Relaxed structures from a DFT study of randomly placed interstitial O atoms in Al3Sc (Pm-3m); 2.9 per 100 lattice sites

They can include metastable forms, forms that only their symmetry keeps from distorting, and reference structures, such as a clean host or a free molecule. Many lattices were held, and may come from another functional. Learned potentials proposed many of the starting structures, and made any amorphous part.

A periodic cell (156 Al, 6 O and 52 Sc atoms), relaxed in PBEsol with the lattice free:
214
Lattice="0.0012 8.2016 -12.2991 -0.0033 12.3058 8.2018 16.4077 -0.0023 -0.0031" pbc="T T T"
Sc 16.399 8.193 -12.294
Sc 4.079 8.232 -12.218
Al 10.24 8.244 -10.255
Al 14.352 8.211 -10.26
Al -0.001 10.255 -10.252
Al 8.207 10.265 -10.259
Al 2.041 8.21 -10.235
Al 6.157 8.21 -10.239
Al 4.087 10.26 -10.231
Al 12.341 10.262 -10.247
Al 10.237 6.148 -8.19
Al 14.353 6.133 -8.181
Al 2.047 6.164 -8.21
Al 6.163 6.169 -8.216
Sc 4.099 8.208 -8.207
Sc 8.201 8.216 -8.193
Sc 12.311 8.194 -8.212
Sc 16.398 8.194 -8.211
Al 6.127 10.238 -8.197
Al 14.375 10.247 -8.209
Al 2.044 10.251 -8.202
Al 10.269 10.263 -8.198
Sc 0.004 12.3 -8.194
Sc 4.097 12.292 -8.197
Sc 8.151 12.255 -8.152
Sc 12.389 12.279 -8.176
Al 2.048 14.332 -8.203
Al 6.154 14.347 -8.192
Al 14.378 14.35 -8.193
Al 10.302 14.409 -8.076
Al 6.172 4.132 -6.167
Al 0.009 6.128 -6.155
Al 8.195 6.138 -6.174
Al 12.281 6.147 -6.166
Al 4.094 6.169 -6.154
Al 2.065 8.208 -6.176
Al 6.13 8.194 -6.17
Al 10.254 8.212 -6.151
Al 14.357 8.182 -6.157
Al 12.335 10.244 -6.167
Al 0.016 10.262 -6.173
Al 4.093 10.25 -6.154
Al 10.263 12.33 -6.173
Al 12.334 14.333 -6.154
Al 8.182 14.39 -6.172
Al 2.047 16.357 -6.151
Al 6.131 16.405 -6.152
Al 10.229 16.448 -6.155
Al 8.188 10.251 -6.127
Al 2.053 12.302 -6.147
Al 6.121 12.3 -6.142
Al 14.376 12.292 -6.15
Al 0.01 14.34 -6.149
Al 4.099 14.333 -6.139
Al 14.38 16.406 -6.134
Al 14.335 6.085 -4.248
Sc 0.052 8.246 -4.152
Sc 8.147 8.152 -4.153
Sc 12.306 8.198 -4.155
Al 10.274 10.305 -4.229
Sc 12.26 16.364 -4.157
Al 14.402 18.499 -4.222
Sc 0.035 4.019 -4.14
Sc 4.095 4.079 -4.113
Sc 8.195 4.105 -4.111
Sc 12.313 4.101 -4.114
Al 2.042 6.134 -4.107
Al 6.122 6.132 -4.107
Al 10.249 6.156 -4.106
Sc 4.096 8.2 -4.106
Al 14.36 10.24 -4.098
Al 2.074 10.26 -4.109
Al 6.155 10.262 -4.099
Sc 0.006 12.287 -4.101
Sc 4.101 12.298 -4.088
Sc 12.296 12.301 -4.106
Sc 8.172 12.38 -4.139
Al 2.069 14.34 -4.094
Al 6.137 14.373 -4.113
Al 10.231 14.361 -4.126
Al 14.373 14.357 -4.097
Sc 0.072 16.375 -4.117
Sc 4.106 16.411 -4.101
Sc 8.195 16.425 -4.114
Al 2.048 18.468 -4.066
Al 6.147 18.476 -4.074
Al 10.263 18.487 -4.095
O 15.225 7.01 -2.931
O 9.379 9.372 -2.915
O 13.483 17.581 -2.917
Al 8.235 2.069 -2.075
Al 12.311 2.072 -2.068
Al 2.063 4.075 -2.055
Al 6.133 4.085 -2.068
Al 10.258 4.123 -2.077
Al 14.377 4.076 -2.069
Al 4.079 6.141 -2.058
Al 12.313 6.139 -2.067
Al 8.189 6.158 -2.055
Al 4.118 10.23 -2.067
Al 12.286 10.247 -2.064
Al 6.156 12.332 -2.074
Al 10.232 12.324 -2.072
Al 14.337 12.279 -2.065
Al 0 14.322 -2.068
Al 8.198 14.378 -2.065
Al 2.072 16.425 -2.056
Al 6.159 16.431 -2.057
Al 8.206 18.471 -2.056
Al 0.005 2.039 -2.047
Al 4.11 2.045 -2.018
Al 0.125 6.103 -2.009
Al 10.277 8.06 -1.997
Al 2.044 8.187 -2.042
Al 6.153 8.199 -2.04
Al 14.33 8.313 -1.994
Al 16.4 10.23 -2.045
Al 8.08 10.296 -2.007
Al 2.044 12.298 -2.038
Al 4.098 14.371 -2.038
Al 12.291 14.361 -2.047
Al 14.399 16.275 -2.008
Al 10.256 16.42 -2.046
Al 0.005 18.445 -2.049
Al 4.112 18.474 -2.042
Al 12.177 18.506 -2.013
Sc 8.172 4.075 -0.076
Al 2.015 14.391 -0.108
Sc 8.202 0.016 -0.008
Sc 12.292 0.083 -0.025
Al 2.04 2.058 0.019
Al 6.133 2.062 0.027
Al 10.251 2.062 -0.046
Al 14.368 2.071 -0.012
Sc 0.006 4.108 -0.008
Sc 4.097 4.099 0.005
Sc 12.315 4.11 -0.007
Al 6.123 6.132 -0.032
Al 10.24 6.122 0.008
Al 2.061 6.152 0.03
Al 14.371 6.154 0.022
Sc 4.093 8.204 0.001
Sc 12.297 8.184 -0.004
Al 6.159 10.228 0.027
Al 10.243 10.235 0.017
Al 14.334 10.246 0.025
Al 2.04 10.261 0.003
Sc 4.148 12.254 -0.049
Sc 8.199 12.308 -0.016
Sc 12.281 12.29 -0.015
Sc 16.327 12.263 -0.027
Al 10.235 14.348 -0.005
Al 14.323 14.329 0.009
Al 6.143 14.378 -0.009
Sc -0.003 16.387 -0.008
Sc 8.201 16.412 -0.008
Sc 4.131 16.487 -0.022
Sc 0.026 8.223 0.076
Sc 8.174 8.157 0.08
Sc 12.265 16.381 0.061
O 2.931 13.471 1.208
Al 10.302 3.976 1.999
Al 6.152 4.107 2.041
Al 14.38 4.111 2.045
Al 8.067 6.169 2.018
Al 8.232 10.274 2.043
Al 10.257 12.312 2.035
Al 12.291 14.34 2.047
Al 16.387 14.323 2.024
Al 8.202 14.362 2.033
Al 2.061 16.42 2.022
Al 14.361 16.353 2.033
Al 2.049 4.089 2.054
Al 0.009 6.144 2.07
Al 4.099 6.132 2.052
Al 12.34 6.143 2.06
Al 2.05 8.205 2.06
Al 6.123 8.184 2.053
Al 10.252 8.212 2.072
Al 14.346 8.191 2.072
Al 12.291 10.242 2.056
Al 16.368 10.235 2.06
Al 4.089 10.252 2.075
Al 1.965 12.16 2.062
Al 6.157 12.314 2.069
Al 14.329 12.29 2.054
Al 4.242 14.44 2.054
Al 10.24 16.394 2.051
O 9.396 5.278 2.928
Al 6.19 10.225 3.988
Sc 4.071 8.13 4.08
Sc 0.004 8.199 4.109
Sc 12.309 8.199 4.115
Sc 8.164 8.286 4.125
Al 2.064 10.228 4.13
Al 10.271 10.267 4.102
Al 14.355 10.252 4.11
Sc 0.012 12.3 4.094
Sc 4.078 12.329 4.119
Sc 8.276 12.336 4.072
Sc 12.302 12.308 4.098
Al 6.175 14.341 4.113
Al 14.355 14.338 4.084
Al 2.036 14.354 4.116
Al 10.264 14.369 4.089
O 5.292 11.121 5.329
Al 0.034 10.251 6.146
Al 8.211 10.289 6.149
Al 10.265 12.319 6.144
Al 14.357 12.336 6.136
Al 3.97 10.196 6.212
Al 12.313 10.277 6.161
Al 2.051 12.298 6.186
Al 6.21 12.446 6.212

A periodic cell (156 Al, 6 O and 52 Sc atoms), relaxed in PBEsol with the lattice free:
214
Lattice="-12.2975 -8.1973 -4.1154 -8.1967 4.1189 12.301 -4.1146 12.2997 -8.1923" pbc="T T T"
Al -14.34 4.093 -10.246
Al -12.303 6.145 -10.246
Al -10.263 8.186 -10.242
Al -14.347 -2.032 -8.207
Al -14.36 2.065 -8.199
Sc -16.41 4.097 -8.215
Sc -12.306 4.098 -8.205
Al -14.353 6.136 -8.196
Al -10.257 6.149 -8.203
Sc -12.316 8.199 -8.2
Sc -8.209 8.2 -8.194
Al -6.141 10.25 -8.185
Al -12.309 -2.035 -6.159
Al -14.358 0.022 -6.152
Al -10.247 0.031 -6.154
Al -16.405 2.059 -6.157
Al -12.3 2.056 -6.152
Al -8.319 2.109 -6.192
Al -18.448 4.097 -6.157
Al -14.36 4.077 -6.169
Al -10.262 4.13 -6.153
Al -16.439 6.138 -6.169
Al -8.209 6.171 -6.155
Al -14.398 8.175 -6.162
Al -10.247 8.206 -6.176
Al -6.132 12.288 -6.169
Al -12.325 6.146 -6.148
Al -6.153 8.195 -6.14
Al -8.196 10.226 -6.139
Al -4.096 10.242 -6.136
Al -14.407 6.111 -4.228
Sc -12.281 8.276 -4.165
Sc -12.306 -4.104 -4.119
Al -10.273 -2.069 -4.103
Al -14.354 -2.021 -4.108
Sc -16.403 0.018 -4.113
Sc -12.296 0.012 -4.1
Sc -8.243 -0.047 -4.053
Al -18.457 2.066 -4.108
Al -14.359 2.051 -4.116
Al -10.233 2.069 -4.11
Sc -12.284 4.043 -4.128
Sc -16.403 4.114 -4.104
Sc -4.107 4.099 -4.093
Sc -8.237 4.198 -4.075
Al -18.48 6.144 -4.111
Al -10.286 6.173 -4.093
Al -6.151 6.179 -4.098
Sc -16.496 8.228 -4.134
Sc -8.215 8.213 -4.097
Sc -4.108 8.209 -4.095
Al -6.143 10.239 -4.102
Al -10.234 10.285 -4.107
Sc -8.132 12.272 -4.131
Al -6.132 2.121 -4.006
O -13.503 7.05 -2.927
Al -12.273 -6.167 -2.063
Al -14.362 -4.067 -2.061
Al -10.251 -4.133 -2.076
Al -12.301 -2.058 -2.058
Al -8.177 -2.073 -2.056
Al -16.406 -2.014 -2.06
Al -18.453 0.03 -2.08
Al -14.372 0.027 -2.08
Al -6.109 0.014 -2.086
Al -16.415 2.068 -2.064
Al -12.314 2.068 -2.069
Al -8.188 2.083 -2.065
Al -4.198 2.129 -2.063
Al -18.463 4.116 -2.062
Al -14.356 4.098 -2.064
Al -10.254 4.099 -2.053
Al -20.509 6.155 -2.059
Al -16.441 6.166 -2.058
Al -8.209 14.337 -2.062
Al -10.251 -0.006 -2.034
Al -2.084 4.126 -2.015
Al -6.173 4.183 -2.034
Al -12.2 6.129 -2.01
Al -8.232 6.195 -2.041
Al -4.106 6.181 -2.045
Al -18.479 8.204 -2.049
Al -10.284 8.229 -2.037
Al -6.159 8.215 -2.045
Al -14.416 8.344 -1.996
Al -8.179 10.246 -2.047
Al -16.446 10.263 -2.035
Al -12.322 10.262 -2.019
Al -10.21 12.182 -2.011
O -2.909 1.16 -1.194
Al -10.207 -2.09 -0.138
Sc -12.351 0.061 -0.064
Al -14.349 -6.159 -0.039
Sc -12.326 -4.174 -0.045
Sc -16.407 -4.098 -0.019
Al -14.349 -2.053 -0.012
Al -6.15 -2.083 -0.01
Sc -4.15 -0.054 0.04
Sc -16.41 0.022 -0.011
Sc -8.116 0.035 -0.034
Al -18.463 2.061 -0.043
Al -14.37 2.083 -0.021
Al -10.245 2.056 -0.008
Al -6.128 2.084 -0.01
Sc -20.503 4.107 0.005
Sc -16.414 4.116 -0.011
Sc -12.313 4.115 -0.018
Sc -8.206 4.12 -0.003
Sc -4.127 4.201 0.025
Al -22.535 6.156 0.003
Al -18.46 6.164 -0.005
Al -14.359 6.172 0.019
Al -10.258 6.172 0.022
Al -6.167 6.193 0.005
Sc -24.523 8.187 0.022
Sc -20.506 8.211 0.001
Sc -16.413 8.211 -0.001
Sc -8.218 8.217 0.007
Al -18.464 10.26 0.009
Al -10.265 10.256 0.041
Sc -8.219 12.305 -0.005
Al -10.265 14.351 0.024
Al -2.007 2.095 0.105
Sc -12.296 8.236 0.084
Al -14.369 10.268 0.053
Sc -12.332 12.285 0.089
O -11.142 -1.184 1.157
Al -14.381 -4.132 2.015
Al -16.379 -2.052 2.032
Al -8.188 -2.031 1.988
Al -18.406 -0.11 1.994
Al -14.336 0.003 2.041
Al -20.633 2.108 2.001
Al -16.392 2.053 2.03
Al -12.301 2.056 2.043
Al -8.17 2.091 2.049
Al -4.075 2.066 2.022
Al -22.564 4.144 2.048
Al -18.468 4.131 2.035
Al -14.358 4.116 2.026
Al -10.267 4.118 2.035
Al -6.164 4.145 2.038
Al -20.5 6.18 2.04
Al -16.409 6.169 2.036
Al -8.221 6.177 2.03
Al -18.455 8.22 2.05
Al -8.207 10.271 2.044
Al -12.449 -2.092 2.071
Al -6.135 0.013 2.071
Al -10.23 0.131 2.053
Al -12.317 6.155 2.061
Al -14.374 8.206 2.073
Al -10.269 8.213 2.06
Al -16.413 10.261 2.065
Al -12.323 10.258 2.089
Al -14.365 12.313 2.085
Al -10.247 12.306 2.077
Al -12.262 14.342 2.088
O -19.328 1.19 2.909
Sc -8.257 -0.053 4.026
Al -6.106 2.09 3.988
Sc -16.436 4.078 4.022
Sc -8.23 8.194 4.025
Sc -16.407 -4.102 4.076
Al -10.299 -2.058 4.103
Al -18.437 -2.03 4.084
Al -14.37 -2.042 4.118
Sc -16.329 -0.01 4.113
Al -14.348 2.057 4.064
Al -10.242 2.083 4.114
Sc -12.31 4.117 4.105
Sc -20.526 4.194 4.117
Sc -8.22 4.188 4.067
Al -18.456 6.179 4.073
Al -14.369 6.161 4.075
Al -10.272 6.171 4.085
Al -6.153 6.166 4.072
Sc -16.408 8.219 4.112
Sc -12.318 8.214 4.109
Al -14.366 10.267 4.126
Al -10.269 10.257 4.092
Sc -12.304 12.308 4.115
Sc -20.549 -0.028 4.159
Sc -12.324 0.027 4.158
Al -18.422 2.104 4.217
O -7.047 1.173 5.285
Al -18.425 -4.098 6.137
Al -16.397 -2.046 6.149
Al -18.44 0.009 6.138
Al -12.27 2.045 6.15
Al -16.374 2.065 6.147
Al -14.304 3.977 6.093
Al -10.244 4.146 6.127
Al -6.163 4.139 6.144
Al -12.296 6.17 6.148
Al -8.203 6.187 6.145
Al -10.247 8.21 6.148
Al -20.468 -2.065 6.164
Al -14.348 0.023 6.167
Al -10.233 -0.006 6.17
Al -8.322 2.116 6.199
Al -14.363 8.247 6.164
Al -12.301 10.267 6.165
O -15.214 5.287 7
Al -18.426 -2.038 8.191
Sc -16.392 0.015 8.196
Sc -12.297 0.007 8.208
Al -10.247 2.029 8.209
Al -14.333 2.068 8.19
Sc -12.244 4.069 8.154
Sc -8.198 4.112 8.209
Al -10.259 6.154 8.196
Al -12.289 2.063 10.246
Al -10.175 3.97 10.224

A periodic cell (156 Al, 6 O and 52 Sc atoms), relaxed in PBEsol with the lattice free:
214
Lattice="-4.1015 12.2885 0.0054 0 -0.0071 -16.3968 -16.4141 -4.0988 -0.0018" pbc="T T T"
Al -14.358 -2.06 -16.381
Al -10.275 -2.053 -16.395
Sc -12.315 -0.006 -16.382
Sc -8.202 -0.011 -16.383
Sc -0.004 0.01 -16.383
Sc -4.071 0.075 -16.367
Al -18.46 2.033 -16.39
Al -14.344 2.036 -16.352
Al -10.258 2.044 -16.386
Al -6.157 2.054 -16.392
Al -2.034 2.057 -16.358
Sc -12.302 4.091 -16.365
Sc -8.208 4.096 -16.373
Al -18.483 6.14 -16.385
Al -14.375 6.125 -16.357
Al -10.264 6.142 -16.385
Al -6.141 6.114 -16.371
Sc -16.42 8.182 -16.381
Sc -12.378 8.16 -16.353
Sc -4.118 8.181 -16.382
Al -6.159 10.251 -16.379
Sc -16.384 -0.032 -16.319
Sc -8.155 8.133 -16.329
Al -10.294 10.283 -16.254
Al -12.295 2.023 -14.354
Al -18.481 4.072 -14.356
Al -10.235 4.072 -14.351
Al -16.458 6.126 -14.352
Al -10.261 8.199 -14.353
Al -16.406 -2.059 -14.328
Al -12.311 -2.055 -14.344
Al -8.234 -2.042 -14.341
Al -14.354 -0.019 -14.33
Al -10.259 -0.009 -14.346
Al -6.145 0.038 -14.336
Al -2.04 0.002 -14.333
Al -16.424 2.037 -14.339
Al -8.196 2.04 -14.341
Al -4.098 2.064 -14.334
Al -14.379 4.093 -14.327
Al -6.151 4.082 -14.337
Al -2.051 4.099 -14.327
Al -12.318 6.144 -14.32
Al -8.19 6.114 -14.316
Al -4.1 6.127 -14.344
Al -18.47 8.188 -14.338
Al -14.374 8.206 -14.346
Al -6.131 8.179 -14.32
Al -4.103 10.235 -14.336
Al -8.202 10.256 -14.347
Al -14.41 6.181 -12.422
Al -14.36 -2.053 -12.294
Al -10.265 -2.038 -12.303
Sc -16.41 -0.008 -12.298
Sc -12.309 0.002 -12.301
Sc -8.201 -0.004 -12.3
Sc -4.097 -0.003 -12.3
Sc -0.003 -0.004 -12.301
Al -14.372 2.045 -12.297
Al -10.23 2.02 -12.3
Al -6.152 2.045 -12.294
Al -2.049 2.049 -12.297
Sc -12.247 4.031 -12.339
Sc -16.49 4.055 -12.319
Sc -8.211 4.085 -12.29
Sc -4.105 4.093 -12.29
Al -18.488 6.134 -12.31
Al -10.258 6.146 -12.289
Al -6.156 6.131 -12.285
Al -2.066 6.124 -12.303
Sc -16.411 8.182 -12.3
Sc -8.196 8.183 -12.305
Sc -4.105 8.176 -12.302
Sc -12.283 8.261 -12.326
Al -6.143 10.231 -12.3
Al -10.244 10.25 -12.313
O -13.48 5.276 -11.125
Al -16.408 -2.054 -10.26
Al -12.305 -2.052 -10.275
Al -8.208 -2.04 -10.253
Al -14.355 -0.005 -10.253
Al -10.25 -0.015 -10.252
Al -6.158 -0.006 -10.267
Al -2.037 -0.011 -10.274
Al -16.439 2.014 -10.266
Al -4.102 2.049 -10.269
Al -18.49 4.081 -10.264
Al -16.431 6.125 -10.296
Al -8.203 6.132 -10.251
Al -18.469 8.174 -10.278
Al -14.342 8.206 -10.283
Al -10.237 8.214 -10.264
Al -6.15 8.175 -10.254
Al -8.189 10.228 -10.273
Al -4.108 10.226 -10.26
Al -12.296 2.045 -10.238
Al -8.198 2.028 -10.247
Al -14.392 3.959 -10.229
Al -10.256 4.087 -10.232
Al -6.154 4.085 -10.247
Al -2.049 4.09 -10.245
Al -4.107 6.137 -10.245
Al -12.171 6.182 -10.209
Sc -4.071 -0.031 -8.297
Sc -16.378 4.112 -8.284
Sc -16.427 8.14 -8.295
Al -14.366 -2.068 -8.244
Al -10.259 -2.071 -8.228
Sc -16.416 -0.007 -8.185
Sc -12.297 -0.02 -8.205
Sc -8.206 -0.012 -8.194
Al -18.458 2.043 -8.202
Al -14.331 2.027 -8.204
Al -10.248 2.026 -8.176
Al -6.144 2.023 -8.214
Al -2.028 2.033 -8.239
Sc -8.196 4.073 -8.199
Sc -4.11 4.085 -8.201
Al -18.466 6.13 -8.242
Al -14.338 6.119 -8.225
Al -10.231 6.131 -8.179
Al -6.157 6.139 -8.212
Sc -12.305 8.178 -8.216
Sc -8.2 8.191 -8.215
Sc -4.095 8.184 -8.199
Al -10.254 10.225 -8.227
Al -6.143 10.227 -8.222
Sc -4.099 12.277 -8.219
Sc -12.272 4.063 -8.137
Al -16.402 -2.094 -6.181
Al -12.414 -2.03 -6.213
Al -6.192 -0.115 -6.197
Al -14.332 -0.015 -6.162
Al -2.058 -0.003 -6.181
Al -16.266 2.021 -6.209
Al -3.983 2.056 -6.247
Al -6.174 4.104 -6.163
Al -18.493 4.164 -6.163
Al -16.403 6.13 -6.185
Al -8.192 6.137 -6.168
Al -4.169 6.161 -6.168
Al -14.288 8.054 -6.199
Al -18.449 8.173 -6.174
Al -10.242 8.198 -6.171
Al -6.162 8.192 -6.18
Al -4.112 10.24 -6.157
Al -8.208 10.258 -6.185
Al -10.277 0 -6.138
Al -12.303 2.048 -6.136
Al -8.231 2.018 -6.132
Al -14.354 4.101 -6.15
Al -10.242 4.067 -6.136
Al -2.073 4.076 -6.141
Al -12.263 6.135 -6.133
Al -12.31 10.211 -6.135
O -5.274 1.192 -5.269
O -15.228 9.333 -5.282
O -17.535 2.874 -5.19
Sc -8.181 8.185 -4.168
Sc -16.406 -4.089 -4.104
Al -14.322 -2.077 -4.1
Sc -16.332 -0.1 -4.137
Sc -8.288 -0.05 -4.058
Sc -12.331 0.053 -4.064
Al -14.348 2.066 -4.086
Al -10.265 2.052 -4.079
Al -2.069 2.063 -4.105
Sc -12.3 4.099 -4.083
Sc -8.203 4.09 -4.096
Sc -4.191 4.117 -4.101
Al -18.509 6.119 -4.09
Al -10.228 6.126 -4.111
Al -14.304 6.182 -4.091
Al -6.186 6.154 -4.104
Al -2.32 6.161 -4.095
Sc -12.217 8.167 -4.056
Sc -4.203 8.24 -4.077
Al -10.252 10.248 -4.111
Al -6.144 10.244 -4.112
Al -10.237 -2.034 -3.964
Sc -4.062 -0.048 -4.041
Al -6.238 2.063 -3.968
Sc -16.339 4.204 -4.045
Sc -16.462 8.118 -4.039
O -17.529 1.242 -3.019
Al -4.128 2.07 -2.056
Al -10.283 8.051 -2.068
Al -8.069 10.275 -2.052
Al -12.316 -2.052 -2.043
Al -16.405 -2.03 -2.026
Al -14.365 0.005 -2.015
Al -10.275 0.009 -2.013
Al -6.164 0.017 -2.037
Al -2.017 0.034 -2.025
Al -8.244 2.041 -2.015
Al -16.271 2.071 -1.972
Al -12.313 2.058 -2.027
Al -2.066 4.046 -2.031
Al -18.511 4.134 -2.038
Al -14.327 4.118 -2.009
Al -10.25 4.106 -2.031
Al -6.172 4.113 -2.021
Al -12.315 6.124 -2.015
Al -8.21 6.147 -2.045
Al -4.161 6.145 -2.028
Al -16.418 6.151 -1.99
Al -18.483 8.183 -2.011
Al -14.36 8.19 -2.042
Al -6.183 8.196 -2.041
Al -12.307 10.22 -2.003
Al -4.121 10.259 -2.023
O -9.387 9.368 -1.158
Sc -16.423 4.089 -0.002
Sc -4.093 4.099 0
